Relaxed surfaces of Ti2C (R-3m)

Miller indices refer to the conventional cell with roughly a = 3.1 Å, c = 14.4 Å. A slab's termination, or an adsorbate's site, needn't be the most stable one. Unless it was free, the lattice is the bulk crystal's, which may come from another functional.

A (0001) slab (3 C and 6 Ti atoms), relaxed in r2SCAN:
9
Lattice="3.0784 0 0 -1.5392 2.666 0 0 0 26.6126" pbc="T T F"
Ti 0 0 7.375
C 0 1.777 8.455
Ti 1.539 0.889 9.638
Ti 0 1.777 12.169
C 1.539 0.889 13.306
Ti 0 0 14.444
Ti 1.539 0.889 16.975
C 0 0 18.157
Ti 0 1.777 19.237

A (1 0 -1 10) slab (10 C and 20 Ti atoms), relaxed in r2SCAN:
30
Lattice="3.0784 0 0 0 10.1099 0 0 0 27.2898" pbc="T T F"
Ti 0 5.097 7.414
C 1.539 3.805 7.868
Ti 1.539 7.444 8.62
Ti 0 2.606 8.674
C 0 6.171 9.183
Ti 1.539 4.812 9.812
Ti 0 9.886 9.919
C 1.539 8.536 10.392
Ti 0 7.205 11.03
Ti 1.539 2.052 11.171
C 0 0.722 11.771
Ti 1.539 9.499 12.308
Ti 0 4.401 12.433
C 1.539 3.078 13.016
Ti 0 1.753 13.599
Ti 1.539 6.75 13.691
C 0 5.425 14.274
Ti 1.539 4.101 14.857
Ti 0 9.113 14.982
C 1.539 7.781 15.519
Ti 0 6.451 16.119
Ti 1.539 1.298 16.26
C 0 10.077 16.897
Ti 1.539 8.727 17.371
Ti 0 3.691 17.478
C 1.539 2.332 18.107
Ti 1.539 5.897 18.616
Ti 0 1.059 18.669
C 0 4.698 19.422
Ti 1.539 3.406 19.876

A (10-14) slab (7 C and 14 Ti atoms), relaxed in r2SCAN:
21
Lattice="3.0784 0 0 0 5.9895 0 0 0 27.6568" pbc="T T F"
C 1.539 4.444 7.317
Ti 0 5.853 7.488
Ti 0 3.047 7.56
Ti 1.539 4.513 9.501
Ti 1.539 1.413 9.563
C 0 5.971 9.561
Ti 0 0.139 11.652
C 1.539 1.588 11.672
Ti 0 3.027 11.727
Ti 1.539 1.725 13.785
C 0 3.164 13.828
Ti 1.539 4.604 13.872
Ti 0 3.302 15.93
Ti 0 0.2 16.005
C 1.539 4.741 15.984
C 0 0.357 18.096
Ti 1.539 4.915 18.094
Ti 1.539 1.816 18.156
Ti 0 3.282 20.097
Ti 0 0.476 20.169
C 1.539 1.885 20.339

A (10-17) slab (10 C and 20 Ti atoms), relaxed in r2SCAN:
30
Lattice="3.0784 0 0 -1.5392 7.8699 0 0 0 30.104" pbc="T T F"
Ti 0 6.574 7.403
C 1.539 5.219 7.629
Ti 0 3.899 8.222
Ti 0 0.87 9.009
C 0 7.347 9.31
Ti 1.539 5.912 9.708
Ti 1.539 2.945 10.612
C 0 1.537 10.988
Ti 1.539 0.137 11.323
Ti 0 5.06 12.251
C 1.539 3.663 12.595
Ti 0 2.262 12.961
Ti 1.539 7.159 13.883
C 0 5.763 14.238
Ti 1.539 4.363 14.589
Ti 1.539 1.399 15.515
C 0 0 15.866
Ti 0 6.473 16.221
Ti 0 3.5 17.143
C 1.539 2.1 17.509
Ti 0 0.702 17.853
Ti 1.539 5.626 18.781
C 0 4.226 19.116
Ti 1.539 2.818 19.492
Ti 0 7.721 20.396
C 1.539 6.286 20.794
Ti 0 4.892 21.095
Ti 0 1.863 21.882
C 1.539 0.544 22.475
Ti 1.539 7.058 22.7
